Relaxed surfaces of BIr2Os3 (P-6m2)

Miller indices refer to the conventional cell with roughly a = 2.8 Å, c = 11.7 Å. A slab's termination, or an adsorbate's site, needn't be the most stable one. Unless it was free, the lattice is the bulk crystal's, which may come from another functional.

A (0001) slab (BIr2Os3), relaxed in r2SCAN with the first 2 atoms held:
6
Lattice="2.761 0 0 -1.3805 2.3911 0 0 0 23.8124" pbc="T T F"
Os 0 1.594 11.397
Ir 0 0 13.695
Os 0 1.594 7.227
Os 0 0 9.289
B 0 1.594 15.26
Ir 0 0 16.671
